Relaxed structures: Fddd Ag2SO4(011) on I-42d CuGaSe2(110)

2 cells of Ag2SO4(011) on 2 of CuGaSe2(110), with [01-1] along [1-10]; the film is strained by −2.3% and −4.4% in the plane and +5.8% along its normal. The learned potential PET-MAD placed the film on the substrate, for up to three pairs of terminations. DFT then relaxed up to 6 Å on each side of the interface, with the rest of the substrate held and the rest of the film rigid, and the same atoms of each slab alone.

The interface (40 Ag, 24 Cu, 24 Ga, 80 O, 20 S and 48 Se atoms), relaxed in r2SCAN+rVV10:
236
Lattice="4.6083 6.4309 0 -8.9742 6.4309 0 0 0 57.6" pbc="T T F"
Se -3.401 2.473 7.048
Se -5.584 8.904 7.048
Se -7.938 5.701 7.39
Se -1.146 5.7 7.39
Cu -1.494 3.41 7.994
Ga -5.898 6.819 7.969
Ga 0.893 6.819 7.969
Cu -3.676 9.841 7.994
Cu -6.474 9.459 9.19
Cu 0.317 9.459 9.19
Se 0.098 2.423 9.403
Se -4.485 5.522 9.398
Se 2.306 5.522 9.398
Ga -2.25 6.434 9.387
Ga 4.541 6.435 9.387
Se -2.085 8.853 9.403
Cu -5.586 6.423 11.343
Cu 1.205 6.423 11.343
Se -5.537 8.832 11.334
Se 1.254 8.832 11.334
Ga -1.067 3.226 11.358
Se -7.863 5.647 11.378
Se -1.071 5.647 11.378
Ga -3.25 9.657 11.358
Cu 0 0 13.337
Ga -4.487 3.215 13.337
Ga 2.304 3.215 13.337
Se -4.448 5.639 13.322
Se 2.343 5.639 13.322
Cu -2.183 6.431 13.337
Se 0.021 2.399 13.352
Se -2.161 8.83 13.352
Se -3.356 2.424 15.33
Cu -1.091 3.215 15.315
Se -1.07 5.615 15.299
Ga -5.579 6.431 15.315
Ga 1.213 6.431 15.315
Se -5.539 8.855 15.33
Cu -3.274 9.646 15.315
Se -3.253 12.045 15.299
Ga 0 0 17.293
Se 0.039 2.424 17.277
Cu -4.487 3.215 17.293
Cu 2.304 3.215 17.293
Se -4.466 5.615 17.308
Se 2.326 5.615 17.308
Ga -2.183 6.431 17.293
Se -2.144 8.855 17.277
Ga -1.091 3.215 19.27
Se -7.843 5.639 19.286
Se -1.052 5.639 19.286
Cu -5.579 6.431 19.27
Cu 1.213 6.431 19.27
Se -5.557 8.83 19.255
Se 1.234 8.83 19.255
Ga -3.274 9.646 19.27
Cu 0 0 21.248
Ga -4.487 3.215 21.248
Ga 2.304 3.215 21.248
Se -4.448 5.639 21.233
Se 2.343 5.639 21.233
Cu -2.183 6.431 21.248
Se 0.021 2.399 21.264
Se -2.161 8.83 21.264
Se -3.356 2.424 23.241
Cu -1.091 3.215 23.226
Se -1.07 5.615 23.211
Ga -5.579 6.431 23.226
Ga 1.213 6.431 23.226
Se -5.539 8.855 23.241
Cu -3.274 9.646 23.226
Se -3.253 12.045 23.211
Se -2.087 8.822 25.13
Se 0.004 2.431 25.183
Cu 2.269 3.211 25.187
Se -4.424 5.553 25.168
Se 2.311 5.607 25.205
Ga -2.16 6.403 25.239
Ga 4.593 6.433 25.205
Cu 0.187 9.579 25.296
Se -7.78 5.604 27.149
Cu -5.514 6.376 27.08
Cu 1.193 6.42 27.135
Se -5.522 8.78 27.085
Ga -3.258 9.617 27.066
Ga -1.142 3.214 27.177
Se -1.063 5.638 27.31
Se 1.197 8.812 27.352
Se 0.164 2.25 28.987
Ga 2.339 3.305 28.985
Se 2.376 5.645 29.061
Se -4.545 5.738 29.129
Se -2.252 8.811 29.084
Cu -4.332 12.703 29.094
Ga -4.673 3.407 29.215
Cu -2.237 6.372 29.23
O -5.824 8.963 30.574
Ag -3.43 10.465 30.63
Ag -6.382 6.317 30.723
Ag -0.592 3.499 30.928
Ag 0.919 6.285 30.915
O 0.38 9.267 31.036
O -2.232 6.497 31.312
O -8.602 6.255 31.387
S -6.048 9.232 32.072
O 1.762 3.67 32.232
O -1.724 9.383 32.286
S -0.308 9.778 32.307
O -4.778 4.815 32.373
O -1.743 4.426 32.5
S -1.704 5.916 32.54
S -0.321 0.262 32.646
O 2.87 6.324 32.596
O -4.807 9.882 32.569
O -0.281 6.36 32.748
O -6.217 7.921 32.71
O -0.171 1.733 32.782
O 0.392 9.152 33.451
O -2.465 6.351 33.738
O -4.012 12.481 33.813
Ag -6.21 5.854 33.962
Ag -3.189 8.591 33.966
Ag -1.896 2.723 34.112
Ag 1.482 5.169 34.099
Ag 0.971 1.872 35.01
Ag -3.742 4.868 34.983
Ag -0.406 7.518 35.001
Ag -4.922 10.626 34.979
O -0.027 3.998 35.42
O -4.522 7.225 35.424
O 1.986 7.402 35.433
O -2.482 10.631 35.428
O -2.175 3.907 36.527
O 2.628 5.354 36.519
O -6.662 7.123 36.527
O -1.859 8.57 36.519
S -0.782 4.404 36.644
S 2.63 6.832 36.643
S -5.269 7.62 36.644
S -1.857 10.047 36.643
O -0.589 0.903 36.771
O -5.076 4.119 36.771
O -0.77 5.88 36.762
O -5.257 9.096 36.762
O -0.159 3.816 37.858
O -4.646 7.032 37.858
O 1.866 7.209 37.86
O -2.621 10.425 37.86
Ag -3.571 2.989 38.241
Ag 2.19 3.737 38.241
Ag -8.058 6.205 38.241
Ag -2.297 6.953 38.241
Ag -0.888 1.984 39.225
Ag -5.375 5.2 39.225
Ag 0.377 5.945 39.236
Ag -4.11 9.161 39.236
O -3.028 5.125 39.613
O -0.455 8.155 39.611
O -7.515 8.341 39.613
O -4.942 11.37 39.611
O -2.412 3.059 40.705
O 1.88 4.828 40.713
O -6.899 6.275 40.705
O -2.607 8.043 40.713
S -2.41 4.537 40.829
S 3.273 5.325 40.83
S -6.897 7.752 40.829
S -1.214 8.54 40.83
O 3.285 6.801 40.948
O -1.202 10.016 40.948
O -1.021 5.039 40.957
O -5.508 8.255 40.957
O -3.174 4.914 42.046
O -0.591 7.952 42.044
O -7.661 8.13 42.046
O -5.078 11.168 42.044
Ag 0.485 3.91 42.427
Ag -4.003 7.125 42.427
Ag 1.758 7.873 42.427
Ag -2.729 11.089 42.427
Ag -0.176 0.435 43.422
Ag -4.663 3.65 43.422
Ag -1.32 6.12 43.411
Ag -5.807 9.336 43.411
O -1.008 2.644 43.797
O -5.495 5.86 43.797
O 1.027 6.046 43.799
O -3.46 9.261 43.799
O -3.16 2.533 44.899
O 1.643 3.98 44.89
O -7.647 5.749 44.899
O -2.844 7.195 44.89
S -1.767 3.03 45.016
S 1.646 5.457 45.015
S -6.254 6.245 45.016
S -2.841 8.673 45.015
O -1.755 4.506 45.134
O 3.035 5.96 45.143
O -6.242 7.721 45.134
O -1.453 9.175 45.143
O -1.138 2.449 46.232
O -5.625 5.665 46.232
O 0.887 5.852 46.232
O -3.6 9.067 46.232
Ag 1.266 2.456 46.692
Ag -3.221 5.672 46.692
Ag 0.124 8.137 46.699
Ag -4.363 11.353 46.699
Ag -0.625 4.625 47.589
Ag 2.786 7.056 47.584
Ag -5.112 7.841 47.589
Ag -1.701 10.271 47.584
O -3.919 3.873 48.082
O -1.342 6.9 48.085
O -8.407 7.088 48.082
O -5.829 10.115 48.085
O 0.958 3.635 49.114
O -3.529 6.85 49.114
O 1.356 8.231 49.134
O -3.131 11.446 49.134
S -3.313 3.271 49.311
S 2.365 4.068 49.303
S -7.8 6.487 49.311
S -2.123 7.283 49.303
O -1.923 3.808 49.439
O 2.411 5.557 49.421
O -6.41 7.023 49.439
O -2.076 8.772 49.421
Ag -0.69 2.193 50.235
Ag -5.177 5.408 50.235
Ag 0.497 6.208 50.237
Ag -3.99 9.424 50.237
O -4.085 3.584 50.521
O -1.583 6.665 50.523
O -8.573 6.8 50.521
O -6.07 9.88 50.523

The strained slab of Fddd Ag2SO4(011) alone (40 Ag, 80 O and 20 S atoms), relaxed in r2SCAN+rVV10:
140
Lattice="4.6083 6.4309 0 -8.9742 6.4309 0 0 0 33.6" pbc="T T F"
O -4.154 3.045 7.117
O -8.641 6.261 7.117
O -2.025 6.393 7.116
O -6.512 9.608 7.116
Ag 0.354 3.584 7.364
Ag -4.133 6.8 7.364
Ag 1.526 7.616 7.368
Ag -2.961 10.831 7.368
O -1.553 4.275 8.207
O 2.791 6.037 8.222
O -6.04 7.491 8.207
O -1.696 9.252 8.222
S -1.499 5.763 8.337
S 4.186 6.558 8.344
S -5.986 8.979 8.337
S -0.301 9.774 8.344
O -0.094 6.195 8.542
O -4.581 9.41 8.542
O -0.455 1.597 8.552
O -4.942 4.813 8.552
O -2.29 6.143 9.55
O 0.317 9.142 9.552
O -6.777 9.359 9.55
O -4.17 12.358 9.552
Ag -1.915 2.77 10.034
Ag 1.483 5.196 10.038
Ag -6.402 5.985 10.034
Ag -3.004 8.411 10.038
Ag -0.401 7.367 10.945
Ag -4.888 10.582 10.944
Ag 0.756 1.678 10.952
Ag -3.731 4.893 10.952
O -0.029 3.962 11.391
O -4.516 7.178 11.391
O 2.01 7.372 11.395
O -2.477 10.588 11.395
O -2.17 3.867 12.498
O 2.633 5.314 12.489
O -6.657 7.082 12.498
O -1.854 8.529 12.489
S -0.777 4.364 12.614
S 2.635 6.791 12.614
S -5.265 7.579 12.614
S -1.852 10.007 12.614
O -0.584 0.863 12.741
O -5.071 4.078 12.741
O -0.765 5.84 12.733
O -5.252 9.055 12.733
O -0.154 3.776 13.828
O -4.642 6.991 13.828
O 1.871 7.169 13.831
O -2.616 10.384 13.831
Ag -3.566 2.949 14.211
Ag 2.195 3.697 14.211
Ag -8.053 6.164 14.211
Ag -2.292 6.912 14.211
Ag -0.883 1.944 15.196
Ag -5.37 5.159 15.196
Ag 0.382 5.905 15.207
Ag -4.105 9.12 15.207
O -3.023 5.085 15.584
O -0.45 8.114 15.581
O -7.51 8.3 15.584
O -4.937 11.33 15.581
O -2.407 3.019 16.675
O 1.885 4.787 16.683
O -6.894 6.234 16.675
O -2.602 8.003 16.683
S -2.405 4.496 16.8
S 3.278 5.284 16.8
S -6.892 7.712 16.8
S -1.209 8.5 16.8
O -1.016 4.999 16.927
O 3.29 6.76 16.919
O -5.503 8.214 16.927
O -1.197 9.976 16.919
O -3.169 4.874 18.017
O -0.586 7.912 18.014
O -7.656 8.089 18.017
O -5.073 11.127 18.014
Ag 0.489 3.869 18.398
Ag -3.998 7.085 18.398
Ag 1.763 7.833 18.397
Ag -2.724 11.048 18.397
Ag -0.171 0.395 19.393
Ag -4.658 3.61 19.393
Ag -1.315 6.08 19.382
Ag -5.802 9.295 19.382
O -1.003 2.604 19.767
O -5.49 5.819 19.767
O 1.032 6.005 19.77
O -3.455 9.221 19.77
O -3.155 2.493 20.869
O 1.648 3.94 20.861
O -7.642 5.708 20.869
O -2.839 7.155 20.861
S -1.762 2.99 20.986
S 1.65 5.417 20.986
S -6.249 6.205 20.986
S -2.837 8.632 20.986
O -1.75 4.466 21.105
O 3.039 5.92 21.113
O -6.237 7.681 21.105
O -1.448 9.135 21.113
O -1.133 2.409 22.202
O -5.62 5.624 22.202
O 0.892 5.812 22.203
O -3.595 9.027 22.203
Ag 1.271 2.416 22.662
Ag -3.216 5.631 22.662
Ag 0.129 8.097 22.669
Ag -4.359 11.312 22.669
Ag -0.62 4.585 23.56
Ag 2.791 7.016 23.555
Ag -5.107 7.801 23.56
Ag -1.696 10.231 23.555
O -3.915 3.832 24.053
O -1.337 6.86 24.056
O -8.402 7.048 24.053
O -5.824 10.075 24.056
O 0.963 3.594 25.084
O -3.525 6.81 25.084
O 1.36 8.19 25.104
O -3.127 11.405 25.104
S -3.308 3.231 25.281
S 2.369 4.027 25.274
S -7.795 6.446 25.281
S -2.118 7.243 25.274
O -1.918 3.768 25.409
O 2.416 5.516 25.392
O -6.405 6.983 25.409
O -2.072 8.732 25.392
Ag -0.685 2.152 26.206
Ag -5.173 5.368 26.206
Ag 0.501 6.168 26.207
Ag -3.986 9.383 26.207
O -4.081 3.544 26.491
O -1.579 6.625 26.494
O -8.568 6.759 26.491
O -6.066 9.84 26.494
